Relaxed structures: Fm-3m Ir(111) on R-3m Bi2Te2Se(0001)

7 cells of Ir(111) on 3 of Bi2Te2Se(0001), with [12-3] along [10-10]; the film is strained by +4.0% and +4.0% in the plane and −1.8% along its normal. The learned potential PET-MAD placed the film on the substrate, for up to three pairs of terminations. DFT then relaxed up to 6 Å on each side of the interface, with the rest of the substrate held and the rest of the film rigid, and the same atoms of each slab alone.

The interface (Bi18Ir42Se9Te18), relaxed in r2SCAN+rVV10:
87
Lattice="0 7.4588 0 -6.4595 -3.7294 0 0 0 56" pbc="T T F"
Te -6.451 -3.725 7.496
Te -4.298 0.005 7.496
Te -2.145 3.734 7.496
Bi -4.3 -2.481 9.251
Bi -6.453 1.248 9.251
Bi -2.147 1.248 9.251
Se -6.455 -1.24 11.101
Se -2.148 -1.24 11.101
Se -4.302 2.49 11.101
Bi -4.306 0 12.938
Bi 0 0 12.938
Bi -2.153 3.729 12.938
Te -4.306 -2.486 14.697
Te -2.153 1.243 14.697
Te 0 4.973 14.697
Te -2.153 -1.243 17.801
Te -4.306 2.486 17.801
Te 0 2.486 17.801
Bi -4.306 0 19.56
Bi 0 0 19.56
Bi -2.153 3.729 19.56
Se -4.306 -2.486 21.406
Se -2.153 1.243 21.406
Se 0 4.973 21.406
Bi -2.153 -1.243 23.253
Bi -4.306 2.486 23.253
Bi 0 2.486 23.253
Te -4.306 0 25.012
Te 0 0 25.012
Te -2.153 3.729 25.012
Te -4.306 -2.486 28.116
Te -2.153 1.243 28.116
Te 0 4.972 28.116
Bi -2.153 -1.243 29.875
Bi -4.306 2.486 29.875
Bi 0 2.486 29.875
Se -4.245 0.073 31.744
Se -6.431 3.637 31.741
Se -2.247 3.745 31.748
Bi -4.294 -2.393 33.582
Bi -2.081 1.194 33.579
Bi -0.078 4.943 33.575
Te -4.305 2.49 35.149
Te -6.458 -1.24 35.589
Te -2.149 6.216 35.59
Ir -4.298 2.488 37.714
Ir -5.224 -2.328 37.755
Ir -3.379 -0.16 37.76
Ir -6.127 0.371 37.757
Ir -1.551 1.966 37.76
Ir -2.465 4.613 37.759
Ir -0.597 6.745 37.757
Ir -2.143 -1.238 39.888
Ir -4.909 -0.709 39.883
Ir -0.305 0.889 39.885
Ir -3.066 1.428 39.877
Ir -5.837 1.953 39.876
Ir -1.222 3.561 39.885
Ir -3.998 4.09 39.875
Ir -3.684 -1.76 42.036
Ir -6.449 -1.239 42.041
Ir -1.826 0.358 42.038
Ir -4.604 0.892 42.037
Ir -2.757 3.025 42.038
Ir -5.527 3.558 42.038
Ir -0.92 5.146 42.038
Ir -5.224 -2.305 44.221
Ir -3.378 -0.174 44.221
Ir -6.146 0.359 44.221
Ir -1.532 1.957 44.221
Ir -4.301 2.49 44.221
Ir -2.455 4.621 44.221
Ir -0.61 6.752 44.221
Ir -4.915 -0.708 46.39
Ir -0.301 0.89 46.39
Ir -3.069 1.423 46.39
Ir -5.838 1.956 46.39
Ir -1.224 3.554 46.39
Ir -3.992 4.087 46.39
Ir -2.147 6.218 46.39
Ir -3.682 -1.774 48.492
Ir -6.45 -1.242 48.492
Ir -1.837 0.357 48.492
Ir -4.605 0.89 48.492
Ir -2.759 3.021 48.492
Ir -5.528 3.553 48.492
Ir -0.914 5.152 48.492

The strained slab of Fm-3m Ir(111) alone (Ir42), relaxed in r2SCAN+rVV10:
42
Lattice="0 7.4588 0 -6.4595 -3.7294 0 0 0 24" pbc="T T F"
Ir -5.221 -2.307 6.655
Ir -3.376 -0.176 6.655
Ir -6.144 0.356 6.655
Ir -1.53 1.955 6.655
Ir -4.298 2.487 6.655
Ir -2.453 4.618 6.655
Ir -0.607 6.75 6.655
Ir -2.143 -1.238 8.76
Ir -4.912 -0.705 8.76
Ir -0.298 0.893 8.76
Ir -3.066 1.425 8.76
Ir -5.834 1.958 8.76
Ir -1.22 3.557 8.76
Ir -3.988 4.09 8.76
Ir -3.679 -1.774 10.916
Ir -6.448 -1.241 10.916
Ir -1.834 0.357 10.916
Ir -4.602 0.89 10.916
Ir -2.756 3.021 10.916
Ir -5.525 3.554 10.916
Ir -0.911 5.152 10.916
Ir -5.22 -2.305 13.101
Ir -3.375 -0.174 13.101
Ir -6.143 0.359 13.101
Ir -1.529 1.957 13.101
Ir -4.298 2.49 13.101
Ir -2.452 4.621 13.101
Ir -0.607 6.752 13.101
Ir -4.912 -0.708 15.27
Ir -0.298 0.89 15.27
Ir -3.066 1.423 15.27
Ir -5.834 1.956 15.27
Ir -1.221 3.554 15.27
Ir -3.989 4.087 15.27
Ir -2.143 6.218 15.27
Ir -3.679 -1.774 17.371
Ir -6.447 -1.241 17.371
Ir -1.833 0.357 17.371
Ir -4.602 0.89 17.371
Ir -2.756 3.021 17.371
Ir -5.525 3.553 17.371
Ir -0.911 5.152 17.371
